Relaxed structures: P42/mnm MgF2(101) on Pnma LaGaO3(110)

2 cells of MgF2(101) on 1 of LaGaO3(110), with [10-1] along [001]; the film is strained by +3.7% and +0.3% in the plane and −1.4% along its normal. The learned potential PET-MAD placed the film on the substrate, for up to three pairs of terminations. DFT then relaxed up to 6 Å on each side of the interface, with the rest of the substrate held and the rest of the film rigid, and the same atoms of each slab alone.

The interface (64 F, 18 Ga, 18 La, 32 Mg and 54 O atoms), relaxed in r2SCAN+rVV10:
186
Lattice="5.5103 0 0 0 9.5152 0 0 0 53.76" pbc="T T F"
O 5.102 1.419 6.859
La 2.829 1.563 6.959
O 1.742 3.719 6.986
O 1.872 9.005 7.073
Ga 0.242 0.059 7.923
Ga 2.757 4.683 8.107
O 4.142 5.788 8.534
La 0.157 3.271 8.991
La 2.728 7.884 8.971
O 3.957 0.415 9.069
O 1.26 1.199 9.092
O 3.316 3.125 9.052
O 0.288 8.027 9.088
O 1.483 5.425 9.287
Ga 5.452 6.349 10.04
Ga 2.823 1.587 10.189
O 4.006 7.24 11.005
O 5.127 4.717 11.139
O 1.574 2.729 11.243
La 5.478 9.436 11.162
O 2.393 0.014 11.306
O 4.303 2.026 11.36
La 2.724 4.856 11.408
O 1.244 6.99 11.502
Ga 0 3.183 12.373
Ga 2.755 7.941 12.373
O 4.277 8.883 13.208
La 2.784 1.526 13.394
O 1.233 4.294 13.448
O 0.382 1.625 13.534
O 3.988 3.656 13.539
O 3.137 6.325 13.453
La 0.028 6.424 13.593
O 1.522 8.583 13.779
Ga 0 0.01 14.615
Ga 2.755 4.767 14.615
O 3.988 0.952 15.45
La 5.482 3.11 15.636
O 1.522 5.878 15.69
O 5.129 7.91 15.695
O 2.374 3.209 15.776
O 4.277 5.24 15.782
La 2.727 8.009 15.835
O 1.233 0.652 16.021
Ga 2.755 1.594 16.857
Ga 0 6.352 16.857
O 4.277 2.536 17.693
La 2.784 4.695 17.878
O 1.233 7.463 17.932
O 3.137 9.494 17.937
O 0.382 4.794 18.018
O 3.988 6.825 18.024
La 0.028 0.078 18.077
O 1.522 2.236 18.263
Ga 0 3.178 19.099
Ga 2.755 7.936 19.099
O 3.988 4.12 19.935
La 5.482 6.279 20.121
O 5.129 1.563 20.179
O 1.522 9.047 20.174
La 2.727 1.662 20.32
O 2.374 6.378 20.261
O 4.277 8.409 20.266
O 1.233 3.821 20.506
Ga 5.492 0.022 21.361
Ga 2.766 4.757 21.369
O 4.315 5.701 22.165
O 3.147 3.118 22.343
La 2.764 7.839 22.284
O 1.189 1.14 22.424
O 3.936 0.433 22.504
La 0.036 3.285 22.56
O 0.369 7.976 22.582
O 1.561 5.456 22.812
Ga 2.713 1.653 23.538
Ga 0.001 6.327 23.645
O 3.944 7.259 24.378
O 4.304 1.98 24.626
O 1.575 2.867 24.629
La 5.385 9.389 24.64
O 2.236 0.094 24.701
O 5.119 4.714 24.657
La 2.636 4.931 25.06
O 1.224 7.037 25.2
Ga 2.714 8.007 25.581
Ga 5.29 3.183 25.76
O 3.7 3.638 26.74
La 2.753 1.538 26.76
O 3.771 8.732 26.808
O 0.459 1.92 26.871
F 1.703 5.218 27.652
F 4.406 5.902 27.977
F 1.606 0.084 28.326
F 4.143 0.964 28.628
Mg 3.348 4.386 28.572
Mg 0.53 6.417 28.731
Mg 0.36 1.698 28.837
Mg 3.345 8.698 28.81
F 2.156 2.653 29.237
F 4.957 3.372 29.379
F 2.222 7.222 29.393
F 5.049 7.97 29.503
F 3.357 4.997 30.471
F 0.639 5.547 30.484
F 0.561 0.907 30.623
F 3.259 0.033 30.685
Mg 2.274 1.697 31.19
Mg 4.996 4.096 31.21
Mg 2.251 6.451 31.244
Mg 5.007 8.846 31.276
F 3.901 2.585 31.914
F 1.157 3.208 31.919
F 3.909 7.312 31.958
F 1.135 7.928 31.962
F 5.079 0.209 33.036
F 2.315 0.834 33.017
F 5.091 4.978 32.987
F 2.34 5.544 33.001
Mg 3.967 1.7 33.729
Mg 1.211 4.079 33.727
Mg 3.967 6.458 33.729
Mg 1.211 8.836 33.727
F 0.057 2.626 34.47
F 2.814 3.149 34.47
F 0.057 7.384 34.47
F 2.814 7.907 34.47
F 1.279 0.25 35.475
F 4.039 0.773 35.478
F 1.279 5.008 35.475
F 4.039 5.531 35.478
Mg 0.128 1.7 36.219
Mg 2.882 4.079 36.217
Mg 0.128 6.458 36.219
Mg 2.882 8.836 36.217
F 1.729 2.626 36.96
F 4.486 3.149 36.96
F 1.729 7.384 36.96
F 4.486 7.907 36.96
F 2.951 0.25 37.965
F 0.201 0.773 37.967
F 2.951 5.008 37.965
F 0.201 5.531 37.967
Mg 1.8 1.7 38.709
Mg 4.554 4.079 38.707
Mg 1.8 6.458 38.709
Mg 4.554 8.836 38.707
F 3.4 2.626 39.45
F 3.4 7.384 39.45
F 0.647 3.149 39.45
F 0.647 7.907 39.45
F 4.623 0.25 40.455
F 1.872 0.773 40.457
F 4.623 5.008 40.455
F 1.872 5.531 40.457
Mg 3.472 1.7 41.198
Mg 0.716 4.079 41.197
Mg 3.472 6.458 41.198
Mg 0.716 8.836 41.197
F 5.072 2.626 41.94
F 2.319 3.149 41.94
F 5.072 7.384 41.94
F 2.319 7.907 41.94
F 0.783 0.233 42.966
F 3.537 0.786 42.968
F 0.783 4.991 42.966
F 3.537 5.544 42.968
Mg 5.156 1.677 43.701
Mg 2.401 4.097 43.702
Mg 5.156 6.435 43.701
Mg 2.401 8.855 43.702
F 1.259 2.618 44.377
F 4.015 3.155 44.378
F 1.259 7.376 44.377
F 4.015 7.912 44.378
F 2.511 0.249 45.529
F 5.266 0.77 45.53
F 2.511 5.007 45.529
F 5.266 5.528 45.53
Mg 1.406 1.831 46.155
Mg 4.162 3.942 46.153
Mg 1.406 6.589 46.155
Mg 4.162 8.699 46.153
F 2.927 2.675 46.907
F 0.174 3.102 46.909
F 2.927 7.433 46.907
F 0.174 7.859 46.909

The strained slab of P42/mnm MgF2(101) alone (64 F and 32 Mg atoms), relaxed in r2SCAN+rVV10:
96
Lattice="5.5103 0 0 0 9.5152 0 0 0 32" pbc="T T F"
F 1.716 0.29 6.563
F 4.472 0.732 6.563
F 1.716 5.048 6.563
F 4.471 5.491 6.563
Mg 0.49 1.566 7.303
Mg 3.245 4.215 7.303
Mg 0.49 6.323 7.303
Mg 3.244 8.973 7.303
F 2.144 2.63 7.931
F 4.899 3.15 7.931
F 2.144 7.388 7.931
F 4.899 7.908 7.931
F 3.395 0.238 9.085
F 0.64 0.785 9.085
F 3.395 4.996 9.085
F 0.639 5.543 9.085
Mg 2.261 1.725 9.751
Mg 5.016 4.056 9.751
Mg 2.261 6.482 9.751
Mg 5.016 8.813 9.751
F 3.882 2.61 10.488
F 1.127 3.17 10.488
F 3.882 7.368 10.488
F 1.127 7.928 10.488
F 5.082 0.221 11.524
F 2.329 0.801 11.525
F 5.083 4.98 11.524
F 2.328 5.559 11.525
Mg 3.955 1.702 12.26
Mg 1.199 4.08 12.258
Mg 3.955 6.459 12.26
Mg 1.199 8.838 12.258
F 0.045 2.628 13.001
F 2.802 3.151 13.002
F 0.045 7.385 13.001
F 2.802 7.908 13.002
F 1.267 0.252 14.006
F 4.027 0.775 14.009
F 1.267 5.009 14.006
F 4.027 5.532 14.009
Mg 0.116 1.702 14.75
Mg 2.87 4.08 14.748
Mg 0.116 6.459 14.75
Mg 2.87 8.838 14.748
F 1.717 2.628 15.491
F 4.474 3.151 15.491
F 1.717 7.385 15.491
F 4.474 7.908 15.491
F 2.939 0.252 16.496
F 0.189 0.775 16.498
F 2.939 5.009 16.496
F 0.189 5.532 16.498
Mg 1.788 1.702 17.24
Mg 4.542 4.08 17.238
Mg 1.788 6.459 17.24
Mg 4.542 8.838 17.238
F 3.388 2.628 17.981
F 0.636 3.151 17.981
F 3.388 7.385 17.981
F 0.636 7.908 17.981
F 4.611 0.252 18.986
F 1.86 0.775 18.988
F 4.611 5.009 18.986
F 1.86 5.532 18.988
Mg 3.46 1.702 19.73
Mg 0.704 4.08 19.728
Mg 3.46 6.459 19.73
Mg 0.704 8.838 19.728
F 5.06 2.628 20.471
F 2.307 3.151 20.471
F 5.06 7.385 20.471
F 2.307 7.908 20.471
F 0.771 0.234 21.497
F 3.525 0.787 21.499
F 0.771 4.992 21.497
F 3.525 5.545 21.499
Mg 5.144 1.679 22.232
Mg 2.389 4.098 22.233
Mg 5.144 6.436 22.232
Mg 2.389 8.856 22.233
F 1.247 2.619 22.909
F 4.003 3.156 22.909
F 1.247 7.377 22.909
F 4.003 7.913 22.909
F 2.499 0.25 24.06
F 5.254 0.771 24.061
F 2.499 5.008 24.06
F 5.254 5.529 24.061
Mg 1.394 1.833 24.686
Mg 4.15 3.943 24.684
Mg 1.394 6.59 24.686
Mg 4.15 8.701 24.684
F 2.915 2.676 25.438
F 0.162 3.103 25.44
F 2.915 7.434 25.438
F 0.162 7.861 25.44

The interface (64 F, 18 Ga, 18 La, 32 Mg and 54 O atoms), relaxed in r2SCAN+rVV10:
186
Lattice="5.5103 0 0 0 9.5152 0 0 0 53.76" pbc="T T F"
O 2.406 6.041 6.791
La 0.14 6.249 6.923
O 4.608 8.413 6.866
O 4.757 4.139 7.053
Ga 3.097 4.709 7.846
Ga 5.481 9.45 8.043
O 1.237 1.104 8.685
O 4.123 5.893 8.943
La 2.917 7.907 8.871
O 4.084 0.525 9.143
La 0.02 3.222 9.092
O 3.028 3.272 9.06
O 0.554 7.936 9.06
O 1.294 5.295 9.15
Ga 2.732 1.595 9.995
Ga 0.038 6.351 10.188
O 4.102 7.419 11.002
O 2.372 0.034 11.212
La 5.49 0.003 11.218
O 1.475 2.617 11.162
O 5.122 4.748 11.243
O 4.228 2.115 11.279
La 2.717 4.785 11.252
O 1.328 6.92 11.509
Ga 0 3.183 12.344
Ga 2.755 7.941 12.344
O 4.277 8.883 13.18
La 2.784 1.526 13.366
O 1.233 4.294 13.419
O 3.137 6.325 13.424
O 0.382 1.625 13.505
O 3.988 3.656 13.511
La 0.028 6.424 13.564
O 1.522 8.583 13.75
Ga 0 0.01 14.586
Ga 2.755 4.767 14.586
O 3.988 0.952 15.422
La 5.482 3.11 15.608
O 2.374 3.209 15.748
O 1.522 5.878 15.661
O 5.129 7.91 15.666
O 4.277 5.24 15.753
La 2.727 8.009 15.807
O 1.233 0.652 15.992
Ga 2.755 1.594 16.828
Ga 0 6.352 16.828
O 4.277 2.536 17.664
La 2.784 4.695 17.85
O 1.233 7.463 17.903
O 3.137 9.494 17.909
La 0.028 0.078 18.049
O 0.382 4.794 17.99
O 3.988 6.825 17.995
O 1.522 2.236 18.235
Ga 0 3.178 19.07
Ga 2.755 7.936 19.07
O 3.988 4.12 19.906
La 5.482 6.279 20.092
O 1.522 9.047 20.146
O 5.129 1.563 20.151
O 2.374 6.378 20.232
O 4.277 8.409 20.237
La 2.727 1.662 20.291
O 1.233 3.821 20.477
Ga 2.731 4.776 21.309
Ga 0.013 9.509 21.312
O 4.174 5.756 22.189
O 1.27 1.083 22.37
O 3.127 3.167 22.439
La 5.508 3.187 22.438
La 2.79 7.918 22.409
O 0.395 7.952 22.414
O 4.027 0.558 22.496
O 1.402 5.296 22.661
Ga 5.489 6.371 23.491
Ga 2.747 1.589 23.632
O 1.439 2.706 24.483
O 4.202 7.423 24.475
O 2.425 9.454 24.592
La 5.421 9.479 24.617
La 2.641 4.798 24.703
O 5.004 4.764 24.652
O 1.429 6.825 24.728
O 4.269 2.096 24.867
Ga 0.033 3.171 25.616
Ga 2.394 8.081 25.834
O 0.75 8.553 26.684
La 5.406 6.37 26.773
O 0.863 4.042 26.906
O 3.137 6.858 26.913
F 4.245 0.567 27.866
F 1.495 1.289 28.042
F 4.215 4.984 28.352
F 1.282 5.841 28.626
Mg 0.404 9.298 28.576
Mg 3.108 1.771 28.868
Mg 0.429 4.07 28.895
Mg 2.996 6.615 28.892
F 4.787 7.518 29.287
F 2.039 8.271 29.412
F 4.797 2.629 29.501
F 2.13 3.346 29.59
F 0.439 0.376 30.517
F 3.221 0.934 30.615
F 0.369 4.964 30.729
F 3.17 5.801 30.671
Mg 4.855 1.825 31.323
Mg 2.101 4.233 31.35
Mg 4.872 6.602 31.259
Mg 2.066 8.985 31.27
F 0.993 2.705 32.034
F 3.736 3.313 32.038
F 0.986 7.482 31.984
F 3.748 8.101 31.984
F 2.168 0.35 33.061
F 4.94 0.921 33.075
F 2.17 5.113 33.104
F 4.916 5.725 33.08
Mg 1.052 1.838 33.801
Mg 3.806 4.217 33.799
Mg 1.052 6.596 33.801
Mg 3.806 8.974 33.799
F 2.652 2.764 34.542
F 5.41 3.287 34.542
F 2.652 7.522 34.542
F 5.41 8.045 34.542
F 3.875 0.388 35.547
F 1.124 0.911 35.549
F 3.875 5.146 35.547
F 1.124 5.669 35.549
Mg 2.724 1.838 36.291
Mg 5.478 4.217 36.289
Mg 2.724 6.596 36.291
Mg 5.478 8.974 36.289
F 4.324 2.764 37.032
F 1.571 3.287 37.032
F 4.324 7.522 37.032
F 1.571 8.045 37.032
F 0.036 0.388 38.037
F 2.796 0.911 38.039
F 0.036 5.146 38.037
F 2.796 5.669 38.039
Mg 4.395 1.838 38.781
Mg 1.639 4.217 38.779
Mg 4.395 6.596 38.781
Mg 1.639 8.974 38.779
F 0.485 2.764 39.522
F 3.243 3.287 39.522
F 0.485 7.522 39.522
F 3.243 8.045 39.522
F 1.708 0.388 40.527
F 4.468 0.911 40.529
F 1.708 5.146 40.527
F 4.468 5.669 40.529
Mg 0.557 1.838 41.27
Mg 3.311 4.217 41.269
Mg 0.557 6.596 41.27
Mg 3.311 8.974 41.269
F 2.157 2.764 42.011
F 4.915 3.287 42.012
F 2.157 7.522 42.011
F 4.915 8.045 42.012
F 3.379 0.371 43.038
F 0.622 0.924 43.039
F 3.379 5.129 43.038
F 0.622 5.681 43.039
Mg 2.241 1.815 43.773
Mg 4.996 4.235 43.774
Mg 2.241 6.573 43.773
Mg 4.996 8.993 43.774
F 3.855 2.756 44.449
F 1.101 3.292 44.45
F 3.855 7.514 44.449
F 1.101 8.05 44.45
F 5.107 0.387 45.601
F 2.351 0.908 45.602
F 5.107 5.145 45.601
F 2.351 5.666 45.602
Mg 4.001 1.969 46.227
Mg 1.247 4.08 46.225
Mg 4.001 6.727 46.227
Mg 1.247 8.837 46.225
F 0.012 2.813 46.979
F 2.769 3.239 46.981
F 0.012 7.571 46.979
F 2.769 7.997 46.981

The interface (64 F, 18 Ga, 18 La, 32 Mg and 54 O atoms), relaxed in r2SCAN+rVV10:
186
Lattice="5.5103 0 0 0 9.5152 0 0 0 53.76" pbc="T T F"
O 5.397 8.693 6.608
La 0.134 6.468 6.975
O 2.514 6.509 7.182
O 0.97 4.206 7.313
Ga 0.012 0.022 8.148
Ga 2.568 4.84 8.139
O 4.361 5.676 8.851
O 1.175 1.106 9.069
O 3.152 3.285 9.124
La 2.814 7.848 9.146
O 4.014 0.464 9.166
La 0.051 3.336 9.229
O 0.387 7.913 9.175
O 1.58 5.501 9.631
Ga 2.762 1.634 10.111
Ga 0.005 6.353 10.346
O 3.995 7.277 11.132
La 5.508 0.012 11.339
O 1.499 2.657 11.325
O 2.408 0.038 11.38
O 4.237 2.099 11.433
O 5.149 4.754 11.407
La 2.75 4.775 11.543
O 1.208 7.063 11.72
Ga 0 3.183 12.514
Ga 2.755 7.941 12.514
O 4.277 8.883 13.349
La 2.784 1.526 13.535
O 1.233 4.294 13.589
O 3.137 6.325 13.594
O 0.382 1.625 13.675
O 3.988 3.656 13.681
La 0.028 6.424 13.734
O 1.522 8.583 13.92
Ga 0 0.01 14.756
Ga 2.755 4.767 14.756
O 3.988 0.952 15.591
La 5.482 3.11 15.777
O 1.522 5.878 15.831
O 5.129 7.91 15.836
O 2.374 3.209 15.917
O 4.277 5.24 15.923
La 2.727 8.009 15.976
O 1.233 0.652 16.162
Ga 2.755 1.594 16.998
Ga 0 6.352 16.998
O 4.277 2.536 17.834
La 2.784 4.695 18.02
O 1.233 7.463 18.073
O 3.137 9.494 18.078
La 0.028 0.078 18.218
O 0.382 4.794 18.16
O 3.988 6.825 18.165
O 1.522 2.236 18.404
Ga 0 3.178 19.24
Ga 2.755 7.936 19.24
O 3.988 4.12 20.076
O 5.129 1.563 20.321
La 5.482 6.279 20.262
O 1.522 9.047 20.315
O 2.374 6.378 20.402
O 4.277 8.409 20.407
La 2.727 1.662 20.461
O 1.233 3.821 20.646
Ga 5.495 0.008 21.489
Ga 2.758 4.755 21.474
O 4.268 5.683 22.297
La 2.764 7.899 22.501
O 3.969 0.483 22.632
O 1.252 1.087 22.645
O 3.115 3.146 22.619
O 0.344 7.947 22.554
La 0.027 3.2 22.66
O 1.533 5.384 22.845
Ga 0.009 6.345 23.628
Ga 2.794 1.585 23.873
O 3.971 7.19 24.523
O 5.167 4.736 24.723
La 0.061 9.346 24.749
O 4.464 1.984 24.761
La 2.747 4.961 24.873
O 1.208 7.044 24.929
O 2.441 9.466 24.912
O 1.606 2.796 24.958
Ga 5.465 3.116 25.777
Ga 3.008 8.047 25.982
O 4.677 8.468 26.809
La 0.053 6.271 26.995
O 2.574 6.589 27.002
O 4.824 3.911 27.197
F 1.257 0.493 28.002
F 4.014 1.183 28.232
F 1.317 4.952 28.589
Mg 5.107 9.209 28.719
F 4.268 5.718 28.903
Mg 2.411 1.672 29.041
Mg 2.55 6.493 29.039
Mg 5.144 3.959 29.139
F 0.76 7.464 29.299
F 3.487 8.158 29.568
F 0.753 2.516 29.717
F 3.409 3.24 29.784
F 5.103 0.245 30.687
F 2.315 0.811 30.786
F 2.365 5.717 30.858
F 5.186 4.835 30.97
Mg 3.471 8.867 31.438
Mg 0.682 1.692 31.516
Mg 3.427 4.118 31.537
Mg 0.673 6.471 31.479
F 4.538 2.576 32.22
F 1.797 3.195 32.228
F 4.553 7.361 32.162
F 1.781 7.989 32.158
F 3.366 0.223 33.24
F 0.592 0.796 33.264
F 3.359 4.998 33.288
F 0.626 5.616 33.289
Mg 4.48 1.717 33.989
Mg 1.726 4.095 33.988
Mg 4.48 6.474 33.989
Mg 1.726 8.853 33.988
F 2.88 2.643 34.73
F 0.122 3.166 34.731
F 2.88 7.4 34.73
F 0.122 7.923 34.731
F 1.657 0.267 35.736
F 4.408 0.79 35.738
F 1.657 5.024 35.736
F 4.408 5.548 35.738
Mg 2.809 1.717 36.479
Mg 0.054 4.095 36.478
Mg 2.809 6.474 36.479
Mg 0.054 8.853 36.478
F 1.208 2.643 37.22
F 3.961 3.166 37.221
F 1.208 7.4 37.22
F 3.961 7.923 37.221
F 5.496 0.267 38.225
F 2.736 0.79 38.228
F 5.496 5.024 38.225
F 2.736 5.548 38.228
Mg 1.137 1.717 38.969
Mg 3.893 4.095 38.968
Mg 1.137 6.474 38.969
Mg 3.893 8.853 38.968
F 5.047 2.643 39.71
F 2.289 3.166 39.711
F 5.047 7.4 39.71
F 2.289 7.923 39.711
F 3.824 0.267 40.715
F 1.064 0.79 40.718
F 3.824 5.024 40.715
F 1.064 5.548 40.718
Mg 4.975 1.717 41.459
Mg 2.221 4.095 41.457
Mg 4.975 6.474 41.459
Mg 2.221 8.853 41.457
F 3.375 2.643 42.2
F 0.618 3.166 42.2
F 3.375 7.4 42.2
F 0.618 7.923 42.2
F 2.154 0.249 43.227
F 4.91 0.803 43.228
F 2.154 5.007 43.227
F 4.91 5.56 43.228
Mg 3.291 1.694 43.961
Mg 0.536 4.114 43.962
Mg 3.291 6.451 43.961
Mg 0.536 8.871 43.962
F 1.678 2.635 44.638
F 4.432 3.171 44.638
F 1.678 7.392 44.638
F 4.432 7.929 44.638
F 0.425 0.266 45.79
F 3.181 0.787 45.791
F 0.425 5.023 45.79
F 3.181 5.544 45.791
Mg 1.531 1.848 46.416
Mg 4.285 3.958 46.414
Mg 1.531 6.606 46.416
Mg 4.285 8.716 46.414
F 0.01 2.692 47.167
F 2.763 3.118 47.169
F 0.01 7.449 47.167
F 2.763 7.876 47.169
